Relaxed crystal structures

As2O3 (P42/nmc), relaxed in r2SCAN+D4:
{"group": "P4_2/nmc", "origin": 2, "cell": {"a": 7.055, "c": 6.391}, "sites": [["As", "8g", 0.25, 0.009, 0.0816], ["O", "4d", 0.25, 0.25, 0.1688], ["O", "8f", 0.055, 0.945, 0.25]]}

As2O3 (F-43m), relaxed in r2SCAN+D4:
{"group": "F-43m", "cell": {"a": 9.749}, "sites": [["As", "16e", 0.1262, 0.1262, 0.1262], ["As", "16e", 0.5917, 0.5917, 0.5917], ["O", "24f", 0.1915, 0, 0], ["O", "24g", 0.056, 0.25, 0.25]]}

As2O3 (P21/c), relaxed in r2SCAN+D4:
{"group": "P2_1/c", "cell": {"a": 5.341, "b": 8.179, "c": 8.742, "beta": 127.34}, "sites": [["As", "4e", 0.5877, 0.1895, 0.3556], ["As", "4e", 0.0311, 0.0166, 0.7647], ["O", "4e", 0.7292, 0.3495, 0.7185], ["O", "4e", 0.1998, 0.1018, 0.1894], ["O", "4e", 0.2433, -0.0129, 0.4932]]}

As2O3 (P41212), relaxed in r2SCAN+D4:
{"group": "P4_12_12", "cell": {"a": 4.824, "c": 13.541}, "sites": [["As", "8b", 0.2269, 0.6713, 0.0422], ["O", "8b", 0.1231, 0.3629, 0.1067], ["O", "4a", 0.5605, 0.5605, 0]]}

As2O3 (Pc), relaxed in r2SCAN+D4:
{"group": "Pc", "cell": {"a": 12.592, "b": 4.658, "c": 4.959, "beta": 100.23}, "sites": [["As", "2a", 0, 0.2695, 0], ["As", "2a", 0.2589, 0.7718, 0.2234], ["As", "2a", 0.4696, 0.7726, 0.323], ["As", "2a", 0.7685, 0.6658, 0.8733], ["O", "2a", 0.2334, 0.1187, 1.0541], ["O", "2a", 0.8634, 0.3543, -0.0443], ["O", "2a", 0.9974, 0.0636, 0.6808], ["O", "2a", 0.0555, 0.4435, 0.3195], ["O", "2a", 0.4937, 0.1174, 0.1748], ["O", "2a", 0.6891, 0.4662, 0.6077]]}

As2O3 (Pnma), relaxed in r2SCAN+D4:
{"group": "Pnma", "cell": {"a": 9.394, "b": 2.998, "c": 10.005}, "sites": [["As", "4c", 0.5094, 0.25, 0.1753], ["As", "4c", 0.6327, 0.75, 0.453], ["O", "4c", 0.592, 0.75, 0.0973], ["O", "4c", 0.6379, 0.25, 0.3103], ["O", "4c", 0.441, 0.75, 0.4195]]}

As2O3 (P2/c), relaxed in r2SCAN+D4:
{"group": "P2/c", "cell": {"a": 4.633, "b": 6.242, "c": 10.02, "beta": 103.62}, "sites": [["As", "2a", 0, 0, 0], ["As", "2f", 0.5, 0.1755, 0.25], ["As", "4g", 0.4784, 0.3313, 0.9273], ["O", "4g", 0.7054, 0.1597, 0.0637], ["O", "4g", 0.2302, 0.9888, 0.1747], ["O", "4g", 0.1387, 0.264, 0.974]]}

As2O3 (Pc), relaxed in r2SCAN+D4:
{"group": "Pc", "cell": {"a": 4.748, "b": 6.211, "c": 10.196, "beta": 106.68}, "sites": [["As", "2a", 0, -0.0154, 0], ["As", "2a", 0.5157, 0.1815, 0.2321], ["As", "2a", 0.4314, 0.3292, 0.9343], ["As", "2a", 0.5155, 0.6717, 0.0782], ["O", "2a", 0.6677, 0.1634, 0.0764], ["O", "2a", 0.268, 0.8364, 0.9442], ["O", "2a", 0.2202, 0.9938, 0.1764], ["O", "2a", 0.7541, 0.015, 0.8294], ["O", "2a", 0.1029, 0.2646, 0.9817], ["O", "2a", 0.8369, 0.7331, 0.0265]]}

As2O3 (P4122), relaxed in r2SCAN+D4:
{"group": "P4_122", "cell": {"a": 4.049, "c": 16.899}, "sites": [["As", "8d", 0.2358, 0.2693, 0.0704], ["O", "4a", 0, 0.5173, 0], ["O", "4c", 0.8662, 0.8662, 0.375], ["O", "4c", 0.3622, 0.3622, 0.375]]}

As2O3 (Pnn2), relaxed in r2SCAN+D4:
{"group": "Pnn2", "cell": {"a": 4.133, "b": 8.437, "c": 3.941}, "sites": [["As", "4c", 0.2311, 0.1394, 0.267], ["O", "2a", 0, 0, 0.5267], ["O", "4c", 0.3592, 0.254, 0.6323]]}

As2O3 (Pnn2), relaxed in r2SCAN:
{"group": "Pnn2", "cell": {"a": 4.15, "b": 8.472, "c": 3.982}, "sites": [["As", "4c", 0.2287, 0.1407, 0.268], ["O", "2a", 0, 0, 0.5219], ["O", "4c", 0.357, 0.2535, 0.6321]]}
